Relaxed structures: SrSn0.25Ti0.75O3/SrTiO3 on SrSn0.25Ti0.75O3(001)

Each layer is strained to the substrate's lattice, and an alloy is one ordered cell. In a superlattice, the layers' middles were held while the interfaces relaxed.

Bulk SrTiO3, strained in its (001) plane, started from a⁻a⁻c⁻ tilts (SrTiO3), relaxed in r2SCAN:
{"group": "C2/c", "cell": {"a": 9.556, "b": 5.573, "c": 5.573, "beta": 125.67}, "sites": [["O", "4e", 0, 0.226, 0.25], ["O", "8f", 0.238, 0.4999, 0.7381], ["Sr", "4e", 0, 0.25, 0.75], ["Ti", "4d", 0.25, 0.25, 0.5]]}

A superlattice of the two layers (72 O, 3 Sn, 24 Sr and 21 Ti atoms), relaxed in r2SCAN:
120
Lattice="5.573 0 0 0 5.573 0 0.0062 -0.0642 46.9812" pbc="T T T"
Ti 2.789 2.786 0.044
Sn 0.001 5.572 0.027
O 3.943 1.221 0.143
O 4.352 3.939 0.155
O 2.647 2.793 2.014
O 0.158 0.024 2.054
Sr 0.009 2.731 2.052
Sr 2.785 5.515 2.05
O 4.222 1.451 3.882
O 4.143 4.234 3.877
Ti 2.785 2.7 3.973
Ti 5.571 5.486 3.967
O 1.45 1.359 4.064
O 1.347 4.142 4.058
O 5.442 -0.005 5.884
O 2.91 2.779 5.926
Sr 5.562 2.756 5.887
Sr 2.794 5.544 5.887
O 1.216 1.617 7.824
O 1.643 4.336 7.827
Ti 2.789 2.763 7.908
Sn 0.002 5.55 7.908
O 3.934 1.19 7.989
O 4.361 3.909 7.992
Sr 0.01 2.744 9.941
O 2.678 2.763 9.9
O 0.126 5.548 9.94
Sr 2.786 5.527 9.941
O 4.232 1.409 11.786
O 4.132 4.194 11.785
O 1.447 1.309 11.939
Ti 2.79 2.751 11.862
O 1.347 4.094 11.939
Ti 0.003 5.538 11.862
O 2.902 2.74 13.825
Sr 5.57 2.759 13.784
Sr 2.794 5.549 13.784
O 5.454 5.527 13.785
O 1.219 1.593 15.725
O 1.646 4.31 15.731
Ti 2.788 2.733 15.811
Sn 0.005 5.521 15.826
O 3.934 1.164 15.905
O 4.363 3.882 15.911
O 2.667 2.75 17.814
O 0.142 -0.025 17.857
Sr 0.012 2.684 17.854
Sr 2.788 5.463 17.852
O 4.227 1.41 19.697
O 4.139 4.196 19.695
Ti 2.795 2.634 19.758
Ti 5.572 5.42 19.8
O 1.458 1.309 19.876
O 1.339 4.092 19.874
O 5.447 -0.029 21.725
Sr 0.005 2.649 21.729
O 2.924 2.76 21.728
Sr 2.793 5.435 21.728
O 1.396 1.366 23.579
O 1.402 4.155 23.581
Ti 2.795 2.624 23.66
Ti 0.009 5.411 23.683
O 4.171 1.345 23.765
O 4.205 4.133 23.767
O 0.141 -0.028 25.616
Sr 0.007 2.648 25.619
O 2.659 2.758 25.618
Sr 2.794 5.434 25.618
O 4.152 1.329 27.468
O 4.221 4.117 27.468
Ti 2.791 2.634 27.556
Ti 0.009 5.421 27.566
O 1.376 1.386 27.657
O 1.421 4.173 27.657
O 2.927 2.739 29.508
Sr 5.576 2.695 29.514
Sr 2.796 5.482 29.514
O 5.445 5.525 29.508
O 1.397 1.331 31.359
O 1.401 4.118 31.359
O 4.184 1.327 31.546
Ti 2.793 2.722 31.453
O 4.188 4.113 31.546
Ti 0.006 5.509 31.453
Sr 0.007 2.722 33.394
O 2.659 2.722 33.394
O 0.14 5.509 33.394
Sr 2.792 5.508 33.394
O 4.184 1.327 35.241
O 4.188 4.113 35.241
Ti 2.793 2.722 35.335
Ti 0.006 5.509 35.335
O 1.397 1.331 35.428
O 1.401 4.118 35.428
Sr 0.005 2.723 37.276
O 2.927 2.722 37.276
Sr 2.793 5.51 37.276
O 5.445 5.509 37.276
O 1.421 1.278 39.111
O 1.375 4.066 39.113
Ti 0.009 0.019 39.203
Ti 2.789 2.806 39.221
O 4.22 1.333 39.308
O 4.154 4.122 39.31
Sr 2.794 0.014 41.141
O 2.645 2.69 41.145
Sr 0.008 2.801 41.14
O 0.154 5.482 41.146
O 4.228 1.349 42.972
O 4.144 4.132 42.966
Ti 0.012 0.037 43.061
Ti 2.793 2.824 43.101
O 1.425 1.284 43.18
O 1.377 4.07 43.176
Sr 2.796 0.003 44.994
O 2.945 2.706 45.034
Sr 5.573 2.782 44.991
O 5.414 5.474 44.989
O 1.232 1.565 46.894
O 1.642 4.285 46.908
